Relaxed point defects in Cd2Zn2TeSe3 (C2)

Each is one defect in a periodic cell, named by the atoms that it adds and removes. Nearby atoms may have rearranged, and its site needn't be the most stable one. Unless it was free, the lattice is the bulk crystal's, which may come from another functional.

Bi in place of one Te atom (BiCd12Se18Te5Zn12, charge +1, atomic moments summing to 1.4 μB), relaxed in r2SCAN+rVV10:
48
Lattice="3.9178 -9.0015 5.3744 3.9178 9.0015 5.3744 -5.3582 0 10.7582" pbc="T T T"
Se 1.33 -4.42 3.866
Se 1.404 1.555 3.972
Cd -0.625 0 4.692
Te 3.914 -1.287 5.368
Te 3.916 4.738 5.373
Cd 1.853 -3.008 6.064
Cd 1.878 3.01 6.139
Se -0.125 -1.426 6.877
Zn 4.552 0.13 7.458
Zn 4.568 6.144 7.464
Zn 4.72 -5.893 7.599
Se 2.613 -4.648 8
Se 2.582 7.446 8.049
Se 2.57 1.398 8.096
Zn 0.57 6.145 8.626
Zn 0.587 -5.859 8.658
Zn 0.575 0.106 8.653
Se 5.265 -1.428 9.221
Se -1.312 -4.416 9.259
Se -1.308 1.606 9.26
Cd 3.289 -3.057 10.012
Cd -3.162 -0.082 10.05
Cd 3.263 3.009 10.053
Te 1.243 4.777 10.746
Te 1.239 -7.267 10.752
Te 1.233 -1.314 10.751
Cd 5.649 -0.071 11.431
Cd -0.821 -3.055 11.49
Cd -0.785 3.02 11.452
Se 3.786 -4.414 12.244
Se 3.787 1.601 12.246
Se -2.799 -1.421 12.277
Zn 1.889 -5.858 12.847
Zn 1.9 0.107 12.849
Zn 1.908 6.137 12.872
Se -0.097 1.399 13.401
Se -0.101 7.443 13.443
Se -0.136 -4.646 13.505
Zn -2.234 -5.898 13.873
Zn -2.081 0.135 14.042
Zn -2.09 6.155 14.043
Se 2.6 -1.426 14.622
Cd 0.625 -3.006 15.444
Cd 0.592 3.01 15.359
Bi -1.434 -7.172 16.132
Cd 3.106 -0.002 16.805
Se 1.07 1.546 17.519
Se 1.16 -4.402 17.643

Bi in place of one Te atom (BiCd12Se18Te5Zn12, charge +3), loosely relaxed in r2SCAN+rVV10:
48
Lattice="3.9178 -9.0015 5.3744 3.9178 9.0015 5.3744 -5.3582 0 10.7582" pbc="T T T"
Se 1.234 1.541 3.671
Cd -0.747 -0.112 4.704
Te 3.829 -1.209 5.383
Cd 1.808 -2.963 6.041
Cd 1.822 3.233 6.327
Se -0.17 -1.434 6.898
Zn 4.591 0.159 7.489
Zn 4.426 6.015 7.497
Zn 4.746 -5.291 7.949
Se 2.506 -4.579 8.012
Se 2.583 1.418 8.002
Se 2.474 7.249 8.164
Zn 0.506 -5.913 8.626
Zn 0.598 0.171 8.562
Zn 0.433 6.048 8.683
Se -1.16 1.779 9.204
Se 5.28 -1.306 9.319
Se 5.222 4.54 9.28
Cd -2.624 -0.227 9.663
Cd 3.235 -2.872 9.956
Cd 3.217 2.93 10.061
Te 1.229 -7.261 10.714
Te 1.153 -1.193 10.727
Te 1.193 4.681 10.754
Cd -0.656 -3.153 11.349
Cd 5.892 -0.043 11.601
Cd -0.842 3.006 11.559
Bi -4.597 1.065 11.693
Se 3.643 -4.321 12.158
Se -3.073 -1.294 12.174
Se 3.862 1.545 12.206
Zn 1.841 -5.847 12.774
Zn 1.968 0.124 12.842
Zn 1.877 6.079 12.81
Se -0.086 1.357 13.415
Se -0.111 7.413 13.413
Se -0.15 -4.591 13.502
Zn -2.281 -5.626 13.616
Zn -2.054 0.124 14
Zn -2.148 6.254 14.096
Se 2.555 -1.421 14.624
Se 2.534 4.532 14.594
Cd 0.531 -2.888 15.415
Cd 0.578 2.915 15.408
Te -1.459 4.697 16.067
Cd 3.146 -0.022 16.769
Se 1.181 -4.259 17.613
Se 1.144 1.525 17.61

Bi in place of one Te atom (BiCd12Se18Te5Zn12, charge +2, atomic moments summing to 2.1 μB), relaxed in r2SCAN+rVV10:
48
Lattice="3.9178 -9.0015 5.3744 3.9178 9.0015 5.3744 -5.3582 0 10.7582" pbc="T T T"
Se 1.337 -4.425 3.907
Se 1.379 1.548 3.876
Cd -0.633 -0.004 4.699
Cd 1.857 -2.95 6.065
Cd 1.863 2.991 6.097
Se -0.141 -1.42 6.881
Zn 4.538 0.135 7.497
Zn 4.582 6.111 7.463
Zn 4.665 -5.716 7.72
Se 2.551 -4.603 8.014
Se 2.545 1.401 8.073
Se 2.606 7.398 8.086
Zn 0.57 6.125 8.633
Zn 0.554 -5.89 8.654
Zn 0.56 0.105 8.654
Se 5.284 -1.428 9.239
Se -1.319 -4.429 9.256
Se -1.332 1.587 9.278
Cd 3.29 -3.039 10.044
Cd -3.154 -0.153 10
Cd 3.244 2.99 10.04
Te 1.237 -1.297 10.748
Te 1.239 -7.265 10.75
Te 1.242 4.763 10.752
Cd -0.816 -3.036 11.454
Cd 5.635 -0.15 11.499
Cd -0.765 2.992 11.46
Se 3.796 -4.427 12.243
Se 3.809 1.586 12.221
Se -2.809 -1.428 12.265
Zn 1.921 -5.887 12.846
Zn 1.918 0.103 12.843
Zn 1.908 6.128 12.87
Se -0.066 1.402 13.425
Se -0.128 7.399 13.413
Se -0.079 -4.602 13.483
Zn -2.193 -5.716 13.775
Zn -2.059 0.138 14.005
Zn -2.106 6.113 14.035
Se 2.619 -1.422 14.617
Cd 0.621 -2.952 15.434
Cd 0.615 2.99 15.403
Bi -1.438 -7.211 16.124
Te -1.44 -1.241 16.128
Te -1.441 4.708 16.127
Cd 3.111 -0.004 16.799
Se 1.14 -4.425 17.592
Se 1.098 1.544 17.622

Bi in place of one Te atom (BiCd24Se36Te11Zn24, charge -1), relaxed in r2SCAN+rVV10:
96
Lattice="1.2387 9.0015 10.7535 -1.2387 9.0015 -10.7535 -13.1939 6.001 0.0094" pbc="T T T"
Se -5.309 10.556 -9.229
Se -11.862 13.557 -9.244
Zn -4.599 12.127 -7.492
Zn -11.198 15.136 -7.495
Se -6.488 13.58 -6.864
Se -13.061 16.584 -6.825
Cd -1.859 8.993 -6.109
Cd -8.473 11.995 -6.078
Te -3.914 10.735 -5.381
Te -10.509 13.759 -5.378
Cd -5.972 9 -4.68
Cd -12.555 12.009 -4.687
Cd -5.971 14.993 -4.673
Cd -12.563 17.988 -4.647
Se -1.363 7.579 -3.901
Se -7.959 10.579 -3.888
Se -1.362 13.571 -3.882
Se -7.96 16.581 -3.88
Zn -3.26 6.147 -3.269
Zn -9.845 9.129 -3.254
Zn -3.254 12.13 -3.27
Zn -9.846 15.129 -3.254
Se -5.261 7.42 -2.696
Se -11.844 10.429 -2.721
Se -5.265 13.403 -2.687
Se -11.849 16.404 -2.657
Zn -0.669 3.131 -2.118
Zn -7.25 6.123 -2.103
Zn -0.666 9.114 -2.117
Zn -7.267 12.122 -2.112
Zn -0.664 15.143 -2.125
Zn -7.247 18.13 -2.109
Se -2.574 4.604 -1.521
Se -9.13 7.559 -1.516
Se -2.559 10.568 -1.5
Se -9.16 13.564 -1.487
Se -2.561 16.559 -1.494
Se -9.14 19.568 -1.48
Cd -4.494 2.977 -0.669
Cd -11.2 6.026 -0.68
Cd -4.553 8.988 -0.695
Cd -11.149 11.952 -0.691
Cd -4.537 14.999 -0.709
Cd -11.14 18.004 -0.681
Te -6.577 4.719 0.001
Te -0.004 7.715 -0.003
Bi -13.186 7.806 0.006
Te -6.612 10.728 0.007
Te 0 13.747 -0.001
Te -6.602 16.729 0.007
Cd -2.051 5.951 0.7
Cd -8.702 8.985 0.674
Cd -2.05 11.996 0.69
Cd -8.652 14.983 0.704
Cd -1.985 18.042 0.695
Cd -8.644 20.999 0.719
Se -4.045 7.556 1.489
Se -10.623 10.608 1.534
Se -4.047 13.568 1.488
Se -10.643 16.565 1.504
Zn -5.95 6.123 2.113
Zn -12.534 9.128 2.131
Zn -5.931 12.126 2.114
Zn -12.533 15.114 2.116
Zn -5.949 18.126 2.126
Zn -12.529 21.15 2.127
Se -1.358 4.426 2.727
Se -7.95 7.413 2.67
Se -1.353 10.393 2.668
Se -7.92 13.422 2.705
Se -1.356 16.388 2.697
Se -7.954 19.397 2.703
Zn -3.354 9.108 3.259
Zn -9.928 12.145 3.286
Zn -3.344 15.116 3.263
Zn -9.959 18.124 3.277
Se -5.235 10.568 3.886
Se -11.829 13.583 3.905
Se -5.234 16.568 3.888
Se -11.844 19.572 3.888
Cd -0.633 6.005 4.687
Cd -7.231 8.98 4.66
Cd -0.637 11.981 4.656
Cd -7.217 14.996 4.703
Te -2.687 7.746 5.383
Te -9.266 10.729 5.386
Te -2.685 13.73 5.38
Te -9.283 16.731 5.389
Cd -4.718 11.975 6.094
Cd -11.336 14.995 6.12
Se -0.137 10.579 6.838
Se -6.709 13.559 6.883
Zn -1.993 9.116 7.5
Zn -8.606 12.112 7.499
Se -4.001 10.405 8.087
Se -10.597 13.382 8.063

Bi in place of one Te atom (BiCd24Se36Te11Zn24, atomic moments summing to 0.7 μB), relaxed in r2SCAN+rVV10:
96
Lattice="1.2387 9.0015 10.7535 -1.2387 9.0015 -10.7535 -13.1939 6.001 0.0094" pbc="T T T"
Se -5.174 10.545 -9.298
Se -11.856 13.515 -9.184
Zn -4.552 12.127 -7.504
Zn -11.169 15.116 -7.445
Se -6.46 13.55 -6.877
Se -13.04 16.581 -6.828
Cd -1.846 9.006 -6.088
Cd -8.456 11.984 -6.066
Te -3.916 10.728 -5.39
Te -10.501 13.726 -5.341
Cd -5.982 9.005 -4.683
Cd -12.572 11.993 -4.668
Cd -5.973 14.981 -4.683
Cd -12.554 17.988 -4.636
Se -1.373 7.577 -3.894
Se -7.979 10.562 -3.866
Se -1.365 13.554 -3.89
Se -7.953 16.573 -3.881
Zn -3.302 6.177 -3.283
Zn -3.259 12.112 -3.28
Zn -9.873 9.128 -3.241
Zn -9.838 15.135 -3.242
Se -5.316 7.431 -2.682
Se -11.879 10.413 -2.679
Se -5.267 13.387 -2.703
Se -11.846 16.399 -2.658
Zn -0.767 3.173 -2.164
Zn -7.315 6.142 -2.075
Zn -0.666 9.119 -2.121
Zn -7.271 12.12 -2.112
Zn -0.67 15.104 -2.122
Zn -7.259 18.128 -2.113
Se -2.587 16.524 -1.553
Se -2.615 4.642 -1.519
Se -2.556 10.566 -1.507
Se -9.15 13.573 -1.477
Se -9.151 19.567 -1.481
Se -9.258 7.548 -1.442
Cd -4.536 2.988 -0.702
Cd -4.541 8.991 -0.695
Cd -11.146 11.989 -0.691
Cd -4.576 14.965 -0.709
Cd -11.135 17.987 -0.681
Cd -11.226 5.867 -0.612
Te -6.597 4.729 0.008
Bi -13.193 7.865 0.001
Te -6.595 10.736 0.007
Te -13.191 13.739 0.01
Te -0.001 13.729 -0.002
Te -6.594 16.74 0.001
Cd -1.966 17.869 0.627
Cd -2.043 5.989 0.709
Cd -8.646 8.989 0.715
Cd -2.056 11.981 0.685
Cd -8.646 14.99 0.715
Cd -8.627 20.968 0.717
Se -4.043 7.567 1.497
Se -10.571 10.639 1.534
Se -4.036 13.568 1.485
Se -10.631 16.571 1.51
Zn -5.927 6.112 2.12
Zn -5.926 12.132 2.119
Zn -12.523 15.129 2.124
Zn -5.872 18.136 2.095
Zn -12.531 21.086 2.139
Zn -12.425 9.17 2.152
Se -1.307 4.411 2.695
Se -7.933 7.394 2.699
Se -1.35 10.396 2.669
Se -7.907 13.434 2.714
Se -1.325 16.384 2.706
Se -7.896 19.388 2.699
Zn -3.356 9.127 3.267
Zn -9.909 12.171 3.311
Zn -3.345 15.119 3.257
Zn -9.916 18.119 3.273
Se -5.234 10.582 3.893
Se -11.828 13.586 3.905
Se -5.218 16.581 3.876
Se -11.819 19.548 3.902
Cd -0.64 11.987 4.644
Cd -0.62 5.995 4.682
Cd -7.218 8.989 4.676
Cd -7.205 15.012 4.7
Te -2.688 7.728 5.364
Te -9.265 10.733 5.392
Te -2.683 13.74 5.374
Te -9.272 16.737 5.395
Cd -4.736 12.006 6.089
Cd -11.338 15.01 6.097
Se -0.153 10.576 6.831
Se -6.727 13.581 6.894
Zn -2.025 9.127 7.464
Zn -8.61 12.116 7.501
Se -4.02 10.409 8.065
Se -10.629 13.384 8.057
